Relaxed surfaces of Sb4TeSe5 (P21/c)

Miller indices refer to the conventional cell with roughly a = 8.6 Å, b = 10.3 Å, c = 13.8 Å, beta = 107.6°. A slab's termination, or an adsorbate's site, needn't be the most stable one. Unless it was free, the lattice is the bulk crystal's, which may come from another functional.

A (010) slab (16 Sb, 20 Se and 4 Te atoms), relaxed in r2SCAN+rVV10:
40
Lattice="8.6685 0 0 4.1888 13.2648 0 0 0 22.6994" pbc="T T F"
Se 4.297 4.527 7.16
Se 8.594 4.54 7.202
Se 4.216 11.977 7.281
Se 8.625 11.963 7.295
Sb 6.014 6.358 7.916
Sb 10.3 6.422 7.957
Te 2.203 1.605 8.124
Sb 10.312 10.086 8.118
Sb 5.951 10.159 8.073
Se 6.656 1.615 8.377
Se 8.741 8.224 9.183
Te 4.309 8.221 9.369
Sb 3.87 3.514 9.502
Sb 8.214 3.476 9.541
Sb 8.125 13.09 9.541
Sb 12.436 13.145 9.537
Se 2.112 5.318 10.234
Se 6.455 5.319 10.216
Se 6.449 11.2 10.378
Se 10.738 11.225 10.401
Se 2.119 2.04 12.298
Se 6.408 2.064 12.322
Se 6.402 7.946 12.483
Se 10.746 7.947 12.466
Sb 0.421 0.12 13.163
Sb 4.733 0.175 13.159
Sb 4.643 9.789 13.158
Sb 8.987 9.751 13.198
Te 8.548 5.044 13.33
Se 4.117 5.041 13.516
Se 6.201 11.65 14.322
Sb 6.906 3.106 14.627
Sb 2.546 3.179 14.581
Te 10.655 11.66 14.575
Sb 2.557 6.843 14.742
Sb 6.844 6.907 14.784
Se 4.233 1.302 15.405
Se 8.641 1.288 15.418
Se 4.263 8.725 15.498
Se 8.56 8.738 15.539
